Relaxed structures from a DFT study of Br2 adsorbed on bare α-Al2O3(0001)

They can include metastable forms and reference structures, such as a clean host or a free molecule. Learned potentials proposed many of the starting structures, and made any amorphous part.

A slab (Al56Br2O84), relaxed in r2SCAN+rVV10 with the first 35 atoms held:
142
Lattice="12.5758 0 0 -6.2879 10.891 0 0 0 24" pbc="T T F"
Al 0.001 0 5
Al 8.085 1.556 5
Al 3.594 3.112 5
Al -0.897 4.668 5
Al 7.187 6.224 5
Al 2.696 7.78 5
Al -1.796 9.335 5
O 11.002 0.59 5.137
O 1.299 1.069 5.137
O 3.871 1.453 5.137
O 6.511 2.146 5.137
O 9.383 2.625 5.137
O -0.621 3.009 5.137
O 2.019 3.702 5.137
O 4.892 4.181 5.137
O 7.464 4.565 5.137
O -2.472 5.258 5.137
O 0.401 5.737 5.137
O 2.972 6.121 5.137
O 5.612 6.814 5.137
O -4.091 7.293 5.137
O -1.519 7.677 5.137
O 1.121 8.369 5.137
O 3.994 8.848 5.137
O 6.565 9.233 5.137
O -3.37 9.925 5.137
O -0.498 10.404 5.137
O 2.074 10.789 5.137
Al 5.391 1.038 6.002
Al 0.899 2.594 6.002
Al 8.984 4.149 6.002
Al 4.492 5.705 6.002
Al 0.001 7.261 6.002
Al -4.49 8.817 6.002
Al 3.594 10.373 6.002
Al 2.696 0.52 6.284
Al 10.781 2.075 6.283
Al 6.289 3.631 6.284
Al 1.797 5.186 6.284
Al -2.694 6.742 6.284
Al 5.391 8.297 6.284
Al 0.898 9.854 6.284
O 4.278 0.062 7.282
O 6.793 0.56 7.282
O 9.593 0.933 7.283
O -0.215 1.618 7.28
O 2.301 2.115 7.281
O 5.103 2.49 7.282
O 7.869 3.174 7.281
O 10.382 3.673 7.278
O 0.611 4.045 7.28
O 3.381 4.732 7.278
O 5.895 5.23 7.281
O 8.695 5.602 7.281
O -1.113 6.285 7.281
O 1.402 6.784 7.281
O 4.205 7.159 7.283
O 6.972 7.842 7.282
O -3.088 8.34 7.282
O -0.287 8.713 7.282
O 2.481 9.397 7.283
O 4.996 9.897 7.282
O -4.777 10.267 7.279
Al 0.006 0.002 8.166
Al 8.083 1.557 8.176
Al 3.592 3.115 8.175
Al -0.898 4.665 8.174
Al 7.187 6.225 8.177
Al 2.695 7.778 8.177
Al -1.795 9.335 8.177
Al 5.388 1.038 8.585
Al 0.902 2.595 8.601
Al 8.982 4.154 8.581
Al 4.493 5.705 8.584
Al 0.001 7.258 8.584
Al -4.488 8.816 8.584
Al 3.594 10.372 8.579
O 8.378 0.103 9.484
O 11.176 0.48 9.479
O 1.111 0.965 9.471
O 3.881 1.659 9.479
O 6.686 2.031 9.479
O 9.196 2.533 9.474
O -0.62 3.217 9.465
O 2.205 3.595 9.465
O 4.712 4.089 9.478
O 7.475 4.772 9.479
O -2.3 5.143 9.479
O 0.217 5.639 9.476
O 2.985 6.328 9.479
O 5.787 6.701 9.479
O 8.302 7.198 9.479
O -1.508 7.883 9.479
O 1.295 8.255 9.477
O 3.811 8.76 9.484
O 6.576 9.437 9.475
O -3.198 9.813 9.482
O -0.682 10.31 9.48
Al 10.774 2.086 10.446
Al 2.692 0.528 10.48
Al 6.288 3.631 10.476
Al 1.798 5.176 10.473
Al -2.69 6.739 10.476
Al 5.392 8.296 10.477
Al 0.896 9.851 10.477
Al -6.275 10.882 10.735
Al 8.086 1.556 10.76
Al 3.589 3.112 10.754
Al -0.886 4.657 10.755
Al 7.189 6.224 10.759
Al 2.693 7.773 10.758
Al -1.798 9.336 10.759
O 6.967 0.448 11.625
O 9.62 1.142 11.617
O -0.373 1.542 11.595
O 2.469 2.01 11.62
O 5.113 2.696 11.62
O 7.69 3.081 11.623
O -2.013 3.552 11.62
O 0.631 4.239 11.614
O 3.195 4.635 11.626
O 6.069 5.117 11.624
O 8.709 5.808 11.624
O -1.294 6.183 11.621
O 1.574 6.665 11.622
O 4.217 7.365 11.623
O 6.79 7.751 11.623
O -2.914 8.225 11.625
O -0.277 8.916 11.623
O 2.292 9.298 11.622
O 5.176 9.794 11.622
O -4.769 10.478 11.627
O -2.197 10.861 11.624
Al 3.591 10.367 11.725
Al 5.391 1.038 11.766
Al 8.989 4.15 11.761
Al 4.493 5.705 11.765
Al 0 7.257 11.767
Al -4.487 8.818 11.769
Al 0.929 2.613 11.983
Br -0.227 1.782 14.05
Br 0.439 2.371 16.239

A slab (Al56Br2O84), relaxed in r2SCAN+rVV10 with the first 35 atoms held:
142
Lattice="12.5758 0 0 -6.2879 10.891 0 0 0 24" pbc="T T F"
Al 0.001 0 5
Al 8.085 1.556 5
Al 3.594 3.112 5
Al -0.897 4.668 5
Al 7.187 6.224 5
Al 2.696 7.78 5
Al -1.796 9.335 5
O 11.002 0.59 5.137
O 1.299 1.069 5.137
O 3.871 1.453 5.137
O 6.511 2.146 5.137
O 9.383 2.625 5.137
O -0.621 3.009 5.137
O 2.019 3.702 5.137
O 4.892 4.181 5.137
O 7.464 4.565 5.137
O -2.472 5.258 5.137
O 0.401 5.737 5.137
O 2.972 6.121 5.137
O 5.612 6.814 5.137
O -4.091 7.293 5.137
O -1.519 7.677 5.137
O 1.121 8.369 5.137
O 3.994 8.848 5.137
O 6.565 9.233 5.137
O -3.37 9.925 5.137
O -0.498 10.404 5.137
O 2.074 10.789 5.137
Al 5.391 1.038 6.002
Al 0.899 2.594 6.002
Al 8.984 4.149 6.002
Al 4.492 5.705 6.002
Al 0.001 7.261 6.002
Al -4.49 8.817 6.002
Al 3.594 10.373 6.002
Al 2.696 0.518 6.286
Al 10.78 2.075 6.285
Al 6.288 3.632 6.285
Al 1.797 5.186 6.281
Al -2.693 6.743 6.285
Al 5.393 8.3 6.283
Al 0.897 9.854 6.284
O 4.278 0.062 7.284
O 6.792 0.562 7.285
O 9.592 0.936 7.286
O -0.215 1.615 7.282
O 2.301 2.112 7.277
O 5.104 2.487 7.279
O 7.869 3.175 7.287
O 10.382 3.672 7.284
O 0.61 4.038 7.273
O 3.38 4.729 7.273
O 5.896 5.227 7.283
O 8.694 5.601 7.285
O -1.118 6.285 7.277
O 1.397 6.785 7.266
O 4.211 7.162 7.268
O 6.975 7.845 7.278
O -3.09 8.343 7.279
O -0.287 8.716 7.282
O 2.481 9.401 7.276
O 4.996 9.899 7.28
O -4.778 10.269 7.282
Al 8.083 1.558 8.182
Al 3.593 3.108 8.163
Al -0.895 4.666 8.17
Al 7.189 6.232 8.177
Al 2.696 7.777 8.15
Al -1.799 9.336 8.182
Al -6.286 10.889 8.179
Al 5.391 1.034 8.591
Al 0.896 2.588 8.582
Al 8.983 4.156 8.591
Al 4.495 5.711 8.603
Al -0.009 7.26 8.604
Al -4.488 8.819 8.591
Al 3.594 10.378 8.59
O 0.212 5.62 9.435
O 2.968 6.349 9.412
O 1.305 8.27 9.446
O 8.368 0.107 9.486
O 11.176 0.483 9.483
O 1.116 0.975 9.48
O 3.882 1.659 9.48
O 6.678 2.039 9.492
O 9.195 2.538 9.491
O -0.608 3.215 9.48
O 2.198 3.589 9.455
O 4.703 4.075 9.458
O 7.469 4.774 9.492
O -2.298 5.149 9.484
O 5.803 6.707 9.454
O 8.305 7.201 9.485
O -1.523 7.892 9.458
O 3.818 8.758 9.463
O 6.575 9.44 9.481
O -3.197 9.815 9.484
O -0.677 10.307 9.487
Al 1.808 5.204 10.4
Al 2.702 0.518 10.477
Al 10.787 2.084 10.485
Al 6.274 3.653 10.498
Al -2.673 6.753 10.483
Al 5.386 8.286 10.479
Al 0.892 9.834 10.499
Al 3.594 3.128 10.749
Al 2.723 7.785 10.718
Al 0.001 0 10.761
Al 8.08 1.559 10.767
Al -0.874 4.697 10.758
Al 7.177 6.231 10.764
Al -1.777 9.317 10.77
O 3.234 4.715 11.528
O 1.522 6.702 11.489
O 6.959 0.448 11.635
O 9.604 1.147 11.633
O -0.392 1.53 11.629
O 2.48 2.021 11.621
O 5.106 2.708 11.632
O 7.683 3.099 11.634
O -1.997 3.578 11.628
O 0.663 4.266 11.602
O 6.006 5.154 11.608
O 8.709 5.811 11.633
O -1.248 6.233 11.6
O 4.216 7.328 11.578
O 6.786 7.754 11.629
O -2.915 8.227 11.634
O -0.264 8.87 11.616
O 2.307 9.296 11.614
O 5.164 9.782 11.624
O -4.765 10.481 11.627
O -2.188 10.854 11.626
Al 5.385 1.046 11.787
Al 0.903 2.603 11.784
Al 8.998 4.154 11.78
Al -4.488 8.822 11.779
Al 3.592 10.377 11.794
Al 4.474 5.738 12.209
Al 0.021 7.26 12.192
Br 0.689 6.962 14.426
Br 4.083 5.743 14.518

A slab (Al56Br2O84), relaxed in r2SCAN+rVV10 with the first 35 atoms held:
142
Lattice="12.5758 0 0 -6.2879 10.891 0 0 0 24" pbc="T T F"
Al 0.001 0 5
Al 8.085 1.556 5
Al 3.594 3.112 5
Al -0.897 4.668 5
Al 7.187 6.224 5
Al 2.696 7.78 5
Al -1.796 9.335 5
O 11.002 0.59 5.137
O 1.299 1.069 5.137
O 3.871 1.453 5.137
O 6.511 2.146 5.137
O 9.383 2.625 5.137
O -0.621 3.009 5.137
O 2.019 3.702 5.137
O 4.892 4.181 5.137
O 7.464 4.565 5.137
O -2.472 5.258 5.137
O 0.401 5.737 5.137
O 2.972 6.121 5.137
O 5.612 6.814 5.137
O -4.091 7.293 5.137
O -1.519 7.677 5.137
O 1.121 8.369 5.137
O 3.994 8.848 5.137
O 6.565 9.233 5.137
O -3.37 9.925 5.137
O -0.498 10.404 5.137
O 2.074 10.789 5.137
Al 5.391 1.038 6.002
Al 0.899 2.594 6.002
Al 8.984 4.149 6.002
Al 4.492 5.705 6.002
Al 0.001 7.261 6.002
Al -4.49 8.817 6.002
Al 3.594 10.373 6.002
Al 2.695 0.515 6.284
Al 10.78 2.074 6.285
Al 6.292 3.633 6.285
Al 1.796 5.188 6.279
Al -2.695 6.744 6.285
Al 5.394 8.3 6.284
Al 0.897 9.855 6.284
O 4.28 0.067 7.284
O 6.793 0.566 7.285
O 9.592 0.932 7.286
O -0.215 1.614 7.284
O 2.299 2.111 7.274
O 5.103 2.496 7.286
O 7.87 3.174 7.285
O 10.384 3.669 7.282
O 0.61 4.038 7.273
O 3.38 4.73 7.275
O 5.894 5.227 7.288
O 8.695 5.601 7.282
O -1.118 6.287 7.274
O 1.398 6.787 7.269
O 4.21 7.16 7.271
O 6.976 7.845 7.277
O -3.091 8.346 7.275
O -0.284 8.717 7.285
O 2.476 9.396 7.285
O 4.993 9.896 7.282
O -4.78 10.271 7.281
Al 8.086 1.559 8.185
Al 3.584 3.11 8.15
Al -0.901 4.666 8.167
Al 7.194 6.232 8.182
Al 2.698 7.773 8.15
Al -1.8 9.338 8.182
Al 6.288 10.885 8.181
Al 5.399 1.036 8.595
Al 0.891 2.583 8.577
Al 8.983 4.154 8.593
Al 4.508 5.727 8.599
Al -0.023 7.262 8.598
Al -4.486 8.818 8.59
Al 3.594 10.376 8.594
O 2.201 3.586 9.448
O 0.215 5.623 9.422
O 2.971 6.345 9.422
O 8.37 0.102 9.49
O 11.18 0.481 9.482
O 1.119 0.978 9.482
O 3.88 1.664 9.472
O 6.683 2.043 9.494
O 9.203 2.533 9.486
O -0.598 3.216 9.487
O 4.7 4.091 9.477
O 7.473 4.773 9.484
O -2.292 5.146 9.475
O 5.809 6.716 9.456
O 8.309 7.203 9.481
O -1.527 7.9 9.453
O 1.299 8.253 9.47
O 3.818 8.751 9.469
O 6.579 9.442 9.482
O -3.197 9.82 9.48
O -0.673 10.311 9.486
Al 1.789 5.203 10.345
Al 2.7 0.512 10.476
Al 10.788 2.084 10.482
Al 6.298 3.655 10.518
Al -2.672 6.754 10.481
Al 5.399 8.28 10.484
Al 0.891 9.839 10.519
Al 3.61 3.089 10.728
Al 2.751 7.792 10.732
Al 0.001 -0.001 10.762
Al 8.088 1.559 10.767
Al -0.875 4.707 10.756
Al 7.183 6.227 10.761
Al -1.776 9.323 10.765
O 3.274 4.726 11.47
O 1.493 6.722 11.464
O 6.971 0.452 11.645
O 9.612 1.146 11.631
O -0.39 1.531 11.628
O 2.481 2.033 11.624
O 5.111 2.701 11.629
O 7.703 3.092 11.638
O -1.987 3.58 11.628
O 0.688 4.282 11.59
O 6.045 5.139 11.613
O 8.716 5.812 11.622
O -1.258 6.232 11.589
O 4.225 7.321 11.6
O 6.794 7.752 11.632
O -2.911 8.234 11.632
O -0.269 8.891 11.619
O 2.314 9.294 11.622
O 5.167 9.78 11.625
O -4.763 10.483 11.628
O -2.188 10.866 11.619
Al 5.396 1.041 11.804
Al 0.899 2.61 11.765
Al 9.008 4.159 11.792
Al -4.484 8.822 11.783
Al 3.598 10.378 11.802
Al 4.543 5.739 12.206
Al -0.028 7.282 12.184
Br 4.046 5.36 14.436
Br 0.608 6.974 14.398
